Relaxed structures: P-3m1 La2O2S(0001) on Pnma SnSe(100)

4 cells of La2O2S(0001) on 3 of SnSe(100), with [11-20] along [010]; the film is strained by +1.7% and −1.3% in the plane and −0.1% along its normal. The learned potential PET-MAD placed the film on the substrate, for up to three pairs of terminations. DFT then relaxed up to 6 Å on each side of the interface, with the rest of the substrate held and the rest of the film rigid, and the same atoms of each slab alone.

The interface (24 La, 24 O, 12 S, 24 Se and 24 Sn atoms), relaxed in r2SCAN+rVV10:
108
Lattice="4.1122 0 0 0 13.8242 0 0 0 56" pbc="T T F"
Sn 3.068 4.126 7.052
Sn 3.068 8.734 7.052
Sn 3.068 13.342 7.052
Se 1.012 2.27 7.357
Se 1.012 6.878 7.357
Se 1.012 11.486 7.357
Se 3.067 4.575 9.754
Se 3.067 9.184 9.754
Se 3.067 13.792 9.754
Sn 1.01 1.81 10.056
Sn 1.01 6.418 10.056
Sn 1.01 11.026 10.056
Sn 3.084 2.869 12.816
Sn 3.084 7.477 12.816
Sn 3.084 12.085 12.816
Se 1.028 0.089 13.151
Se 1.028 4.697 13.151
Se 1.028 9.305 13.151
Se 3.084 2.393 15.541
Se 3.084 7.001 15.541
Se 3.084 11.609 15.541
Sn 1.028 0.565 15.876
Sn 1.028 5.173 15.876
Sn 1.028 9.781 15.876
Sn 3.084 4.043 18.559
Sn 3.084 8.651 18.559
Sn 3.084 13.259 18.559
Se 1.028 2.216 18.894
Se 1.028 6.824 18.894
Se 1.028 11.432 18.894
Se 3.084 4.519 21.284
Se 3.084 9.128 21.284
Se 3.084 13.736 21.284
Sn 1.028 1.739 21.619
Sn 1.028 6.347 21.619
Sn 1.028 10.955 21.619
Sn 3.092 12.261 24.153
Sn 3.098 7.341 24.42
Se 1.036 0.232 24.45
Sn 3.098 2.698 24.624
Se 1.04 9.212 24.635
Se 1.042 4.616 24.838
Se 3.092 11.708 26.9
Se 3.104 7.003 27.196
Sn 1.035 9.891 27.2
Se 3.099 2.317 27.386
Sn 1.049 5.16 27.456
Sn 1.05 0.394 27.554
O 1.067 0.515 29.803
O 3.124 4.104 30.17
O 1.067 7.517 30.158
O 3.127 10.938 30.174
La 1.07 2.989 30.521
La 3.124 6.397 30.62
La 3.123 13.168 30.614
La 1.069 9.765 30.697
S 3.125 1.717 32.476
S 1.069 5.188 32.57
S 3.126 8.659 32.614
S 1.069 12.154 32.552
La 1.07 0.613 34.486
La 3.126 4.058 34.478
La 1.07 7.5 34.499
La 3.126 10.968 34.507
O 1.07 2.923 35.127
O 3.126 6.38 35.127
O 1.07 9.836 35.127
O 3.126 13.292 35.127
O 1.067 0.589 36.905
O 3.123 4.045 36.905
O 1.067 7.501 36.905
O 3.123 10.957 36.905
La 1.069 2.911 37.537
La 3.125 6.367 37.537
La 1.069 9.823 37.537
La 3.125 13.279 37.537
S 3.125 1.756 39.479
S 1.069 5.212 39.479
S 3.125 8.668 39.479
S 1.069 12.124 39.479
La 1.07 0.601 41.419
La 3.126 4.057 41.419
La 1.07 7.513 41.419
La 3.126 10.969 41.419
O 1.07 2.923 42.053
O 3.126 6.38 42.053
O 1.07 9.836 42.053
O 3.126 13.292 42.053
O 1.067 0.589 43.831
O 3.123 4.045 43.831
O 1.067 7.501 43.831
O 3.123 10.957 43.831
La 1.066 2.913 44.461
La 3.122 6.369 44.461
La 1.066 9.825 44.461
La 3.122 13.281 44.461
S 3.122 1.764 46.417
S 1.065 5.22 46.417
S 3.122 8.676 46.417
S 1.065 12.132 46.417
La 1.067 0.612 48.381
La 3.123 4.068 48.381
La 1.067 7.524 48.381
La 3.123 10.98 48.381
O 1.07 2.914 48.947
O 3.126 6.37 48.947
O 1.07 9.826 48.947
O 3.126 13.282 48.947

The strained slab of P-3m1 La2O2S(0001) alone (24 La, 24 O and 12 S atoms), relaxed in r2SCAN+rVV10:
60
Lattice="4.1122 0 0 0 13.8242 0 0 0 32" pbc="T T F"
O 1.078 0.611 6.558
O 3.134 4.067 6.558
O 1.079 7.523 6.558
O 3.133 10.979 6.559
La 1.078 2.916 7.125
La 3.134 6.372 7.125
La 1.079 9.828 7.126
La 3.134 13.284 7.125
S 3.135 1.766 9.069
S 1.079 5.222 9.069
S 3.135 8.678 9.069
S 1.079 12.134 9.069
La 1.079 0.618 11.01
La 3.135 4.074 11.01
La 1.079 7.53 11.01
La 3.135 10.986 11.01
O 1.081 2.941 11.647
O 3.137 6.397 11.647
O 1.081 9.853 11.647
O 3.137 13.309 11.647
O 1.078 0.607 13.425
O 3.134 4.063 13.425
O 1.078 7.519 13.425
O 3.134 10.975 13.425
La 1.08 2.929 14.057
La 3.136 6.385 14.057
La 1.08 9.841 14.057
La 3.136 13.297 14.057
S 3.136 1.774 15.999
S 1.08 5.23 15.999
S 3.136 8.686 15.999
S 1.08 12.142 15.999
La 1.081 0.619 17.94
La 3.137 4.075 17.94
La 1.081 7.531 17.94
La 3.137 10.987 17.94
O 1.081 2.941 18.573
O 3.137 6.397 18.573
O 1.081 9.853 18.573
O 3.137 13.309 18.573
O 1.078 0.607 20.351
O 3.134 4.063 20.351
O 1.078 7.519 20.351
O 3.134 10.975 20.351
La 1.076 2.93 20.981
La 3.132 6.386 20.981
La 1.076 9.842 20.981
La 3.132 13.298 20.981
S 3.132 1.782 22.937
S 1.076 5.238 22.937
S 3.132 8.694 22.937
S 1.076 12.15 22.937
La 1.078 0.63 24.901
La 3.134 4.086 24.901
La 1.078 7.542 24.901
La 3.134 10.998 24.901
O 1.08 2.932 25.467
O 3.136 6.388 25.467
O 1.08 9.844 25.467
O 3.136 13.3 25.467
